Relaxed surfaces of Hf3NbC2N2 (R-3m)

Miller indices refer to the conventional cell with roughly a = 3.2 Å, c = 31.5 Å. A slab's termination, or an adsorbate's site, needn't be the most stable one. Unless it was free, the lattice is the bulk crystal's, which may come from another functional.

A (01-15) slab with H added as an adsorbate (12 C, 1 H, 18 Hf, 12 N and 6 Nb atoms), relaxed in RPBE with the first 27 atoms held:
49
Lattice="6.4947 0 0 1.6237 11.5637 0 0 0 22.7127" pbc="T T F"
Hf 1.646 11.174 6.333
N 3.124 9.838 6.636
N 6.64 9.846 6.656
Hf 4.866 8.338 7.026
Hf 1.622 8.204 7.08
C 3.275 6.741 7.227
C 6.47 6.74 7.251
C 3.245 3.663 7.777
C 6.495 3.674 7.788
Nb 1.623 5.203 7.78
Nb 4.886 5.243 7.77
Hf 1.636 2.146 8.169
Hf 4.847 2.165 8.167
N 6.489 0.368 8.317
N 3.25 0.418 8.487
Hf 3.293 10.442 8.831
Hf 6.428 10.485 8.792
N 4.87 8.837 9.123
N 1.625 8.815 9.161
Hf 3.26 7.171 9.529
Hf 6.493 7.23 9.577
C 1.618 5.642 9.869
C 4.882 5.643 9.868
Nb 3.247 4.072 10.106
Nb 6.495 4.072 10.106
C 1.612 2.501 10.345
C 4.877 2.502 10.344
Hf 6.497 0.911 10.638
Hf 3.235 0.971 10.686
N 3.239 10.872 11.091
N 6.49 10.894 11.051
Hf 1.685 9.222 11.447
Hf 4.809 9.278 11.36
N 3.237 7.724 11.722
N 6.5 7.767 11.875
Hf 1.669 5.976 12.006
Hf 4.88 6.006 12.113
Nb 1.615 2.9 12.44
Nb 4.87 2.936 12.436
C 3.256 4.484 12.433
C 6.51 4.474 12.415
C 3.226 1.405 12.988
C 6.517 1.408 12.957
Hf 6.501 11.499 13.137
Hf 3.243 11.373 13.189
N 1.468 9.857 13.574
N 4.959 9.886 13.558
Hf 6.369 8.515 13.842
H 5.344 6.762 14.138

A (01-15) slab with H added as an adsorbate (12 C, 1 H, 18 Hf, 12 N and 6 Nb atoms), relaxed in RPBE with the first 27 atoms held:
49
Lattice="6.4947 0 0 1.6237 11.5637 0 0 0 22.7127" pbc="T T F"
Hf 1.646 11.174 6.333
N 3.124 9.838 6.636
N 6.64 9.846 6.656
Hf 4.866 8.338 7.026
Hf 1.622 8.204 7.08
C 3.275 6.741 7.227
C 6.47 6.74 7.251
C 3.245 3.663 7.777
C 6.495 3.674 7.788
Nb 1.623 5.203 7.78
Nb 4.886 5.243 7.77
Hf 1.636 2.146 8.169
Hf 4.847 2.165 8.167
N 6.489 0.368 8.317
N 3.25 0.418 8.487
Hf 3.293 10.442 8.831
Hf 6.428 10.485 8.792
N 4.87 8.837 9.123
N 1.625 8.815 9.161
Hf 3.26 7.171 9.529
Hf 6.493 7.23 9.577
C 1.618 5.642 9.869
C 4.882 5.643 9.868
Nb 3.247 4.072 10.106
Nb 6.495 4.072 10.106
C 1.612 2.501 10.345
C 4.877 2.502 10.344
Hf 6.499 0.914 10.64
Hf 3.235 0.971 10.685
N 3.249 10.866 11.102
N 6.495 10.894 11.056
Hf 1.685 9.222 11.442
Hf 4.832 9.264 11.404
N 3.246 7.718 11.735
Hf 1.652 5.979 12.018
Hf 4.853 5.996 12.01
N 6.501 7.744 11.98
Nb 1.613 2.904 12.445
Nb 4.869 2.951 12.432
C 3.251 4.492 12.421
C 6.494 4.486 12.418
C 3.222 1.422 12.978
C 6.522 1.422 12.952
Hf 6.499 11.53 13.135
Hf 3.256 11.372 13.204
N 1.506 9.912 13.564
N 4.98 9.918 13.582
Hf 6.481 8.596 13.95
H 6.469 7.374 15.436

A (01-15) slab with N added as an adsorbate (12 C, 18 Hf, 13 N and 6 Nb atoms), relaxed in RPBE with the first 27 atoms held:
49
Lattice="6.4947 0 0 1.6237 11.5637 0 0 0 22.7127" pbc="T T F"
Hf 1.646 11.174 6.333
N 3.124 9.838 6.636
N 6.64 9.846 6.656
Hf 4.866 8.338 7.026
Hf 1.622 8.204 7.08
C 3.275 6.741 7.227
C 6.47 6.74 7.251
C 3.245 3.663 7.777
C 6.495 3.674 7.788
Nb 1.623 5.203 7.78
Nb 4.886 5.243 7.77
Hf 1.636 2.146 8.169
Hf 4.847 2.165 8.167
N 6.489 0.368 8.317
N 3.25 0.418 8.487
Hf 3.293 10.442 8.831
Hf 6.428 10.485 8.792
N 4.87 8.837 9.123
N 1.625 8.815 9.161
Hf 3.26 7.171 9.529
Hf 6.493 7.23 9.577
C 1.618 5.642 9.869
C 4.882 5.643 9.868
Nb 3.247 4.072 10.106
Nb 6.495 4.072 10.106
C 1.612 2.501 10.345
C 4.877 2.502 10.344
Hf 6.499 0.913 10.636
Hf 3.238 0.983 10.681
N 3.236 10.871 11.099
N 6.49 10.891 11.051
Hf 4.817 9.277 11.379
Hf 1.677 9.217 11.522
N 3.231 7.74 11.708
N 6.51 7.807 11.837
Hf 1.658 5.966 12.022
Nb 1.611 2.893 12.439
Nb 4.871 2.952 12.435
C 6.512 4.445 12.375
C 3.25 4.476 12.422
Hf 4.916 6.08 12.427
C 3.226 1.408 12.969
C 6.514 1.417 12.952
Hf 6.499 11.493 13.138
Hf 3.247 11.369 13.206
N 1.511 9.899 13.528
N 4.934 9.928 13.539
Hf 6.299 8.461 13.948
N 5.384 6.753 14.249

A (01-15) slab with N added as an adsorbate (12 C, 18 Hf, 13 N and 6 Nb atoms), relaxed in RPBE with the first 27 atoms held:
49
Lattice="6.4947 0 0 1.6237 11.5637 0 0 0 22.7127" pbc="T T F"
Hf 1.646 11.174 6.333
N 3.124 9.838 6.636
N 6.64 9.846 6.656
Hf 4.866 8.338 7.026
Hf 1.622 8.204 7.08
C 3.275 6.741 7.227
C 6.47 6.74 7.251
C 3.245 3.663 7.777
C 6.495 3.674 7.788
Nb 1.623 5.203 7.78
Nb 4.886 5.243 7.77
Hf 1.636 2.146 8.169
Hf 4.847 2.165 8.167
N 6.489 0.368 8.317
N 3.25 0.418 8.487
Hf 3.293 10.442 8.831
Hf 6.428 10.485 8.792
N 4.87 8.837 9.123
N 1.625 8.815 9.161
Hf 3.26 7.171 9.529
Hf 6.493 7.23 9.577
C 1.618 5.642 9.869
C 4.882 5.643 9.868
Nb 3.247 4.072 10.106
Nb 6.495 4.072 10.106
C 1.612 2.501 10.345
C 4.877 2.502 10.344
Hf 6.499 0.904 10.625
Hf 3.238 0.973 10.681
N 6.49 10.902 11.041
N 3.249 10.88 11.09
Hf 1.71 9.23 11.415
Hf 4.822 9.274 11.382
N 3.25 7.722 11.73
N 6.505 7.93 11.679
Hf 1.56 5.972 12.174
Hf 4.929 5.992 12.179
C 6.492 4.295 12.311
Nb 1.607 2.867 12.442
Nb 4.875 2.903 12.43
C 3.247 4.486 12.451
C 3.228 1.372 12.979
C 6.518 1.372 12.952
Hf 6.497 11.464 13.133
Hf 3.258 11.334 13.199
N 1.533 9.85 13.522
N 4.966 9.853 13.541
N 6.463 6.447 13.737
Hf 6.491 8.45 13.839

A (01-15) slab (12 C, 18 Hf, 12 N and 6 Nb atoms), relaxed in RPBE with the first 27 atoms held:
48
Lattice="6.4947 0 0 1.6237 11.5637 0 0 0 22.7127" pbc="T T F"
Hf 1.646 11.174 6.333
N 3.124 9.838 6.636
N 6.64 9.846 6.656
Hf 4.866 8.338 7.026
Hf 1.622 8.204 7.08
C 3.275 6.741 7.227
C 6.47 6.74 7.251
C 3.245 3.663 7.777
C 6.495 3.674 7.788
Nb 1.623 5.203 7.78
Nb 4.886 5.243 7.77
Hf 1.636 2.146 8.169
Hf 4.847 2.165 8.167
N 6.489 0.368 8.317
N 3.25 0.418 8.487
Hf 3.293 10.442 8.831
Hf 6.428 10.485 8.792
N 4.87 8.837 9.123
N 1.625 8.815 9.161
Hf 3.26 7.171 9.529
Hf 6.493 7.23 9.577
C 1.618 5.642 9.869
C 4.882 5.643 9.868
Nb 3.247 4.072 10.106
Nb 6.495 4.072 10.106
C 1.612 2.501 10.345
C 4.877 2.502 10.344
Hf 6.497 0.914 10.638
Hf 3.235 0.971 10.685
N 3.247 10.868 11.09
N 6.492 10.893 11.052
Hf 1.689 9.221 11.421
Hf 4.826 9.263 11.383
N 3.243 7.726 11.725
N 6.501 7.775 11.899
Hf 1.648 5.976 12.046
Hf 4.859 5.994 12.043
Nb 1.609 2.898 12.444
Nb 4.872 2.937 12.435
C 3.25 4.481 12.433
C 6.495 4.469 12.422
C 3.22 1.401 12.988
C 6.52 1.4 12.961
Hf 6.496 11.503 13.133
Hf 3.251 11.37 13.188
N 1.478 9.857 13.559
N 4.993 9.867 13.577
Hf 6.471 8.532 13.88
